Relaxed structures: R-3m YOF(0001) on Fm-3m HgF2(111)

1 cell of YOF(0001) on 1 of HgF2(111), with [2-1-10] along [10-1]; the film is strained by +3.5% and +3.5% in the plane and −3.0% along its normal. The learned potential PET-MAD placed the film on the substrate, for up to three pairs of terminations. DFT then relaxed up to 6 Å on each side of the interface, with the rest of the substrate held and the rest of the film rigid, and the same atoms of each slab alone.

The interface (20 F, 7 Hg, 6 O and 6 Y atoms), relaxed in r2SCAN+rVV10:
39
Lattice="3.9174 0 0 -1.9587 3.3925 0 0 0 53.76" pbc="T T F"
F -0.002 2.269 7.293
Hg -0.002 0.006 8.051
F 1.956 1.136 8.852
F 3.914 0 10.491
Hg 1.958 1.13 11.261
F 0 2.262 12.065
F 1.959 1.131 13.664
Hg 0 2.262 14.464
F 0 0 15.263
F 0 2.262 16.863
Hg 0 0 17.662
F 1.959 1.131 18.462
F 0 0 20.061
Hg 1.959 1.131 20.861
F 0 2.262 21.66
F 1.959 1.13 23.259
Hg 0 2.262 24.045
F 0 0 24.851
F 0 2.261 26.44
Hg -1.959 3.392 27.221
F 1.959 1.13 28.105
F 1.959 3.391 29.559
Y 1.959 1.129 30.499
O 0 2.26 31.019
O 1.959 1.129 32.731
Y 0 2.26 33.242
F 1.959 3.391 34.234
F 0 2.26 35.605
Y 1.959 3.391 36.595
O 1.959 1.129 37.107
O 1.959 3.39 38.825
Y 1.959 1.129 39.336
F 0 2.26 40.327
F 1.959 1.129 41.696
Y -0.002 2.257 42.699
O -1.958 3.391 43.222
O 0.001 2.26 44.899
Y 1.96 3.389 45.428
F 1.957 1.133 46.414

The strained slab of R-3m YOF(0001) alone (6 F, 6 O and 6 Y atoms), relaxed in r2SCAN+rVV10:
18
Lattice="3.9174 0 0 -1.9587 3.3925 0 0 0 30.24" pbc="T T F"
F 1.956 3.389 6.685
Y 1.954 1.127 7.672
O -0.004 2.258 8.194
O 1.954 1.127 9.873
Y -0.004 2.258 10.394
F 1.954 3.389 11.386
F -0.005 2.257 12.766
Y 1.954 3.389 13.756
O 1.954 1.127 14.268
O 1.954 3.388 15.986
Y 1.954 1.127 16.497
F -0.005 2.258 17.488
F 1.954 1.127 18.857
Y -0.007 2.255 19.86
O 1.954 3.389 20.382
O -0.004 2.258 22.06
Y 1.955 3.387 22.588
F 1.952 1.131 23.575
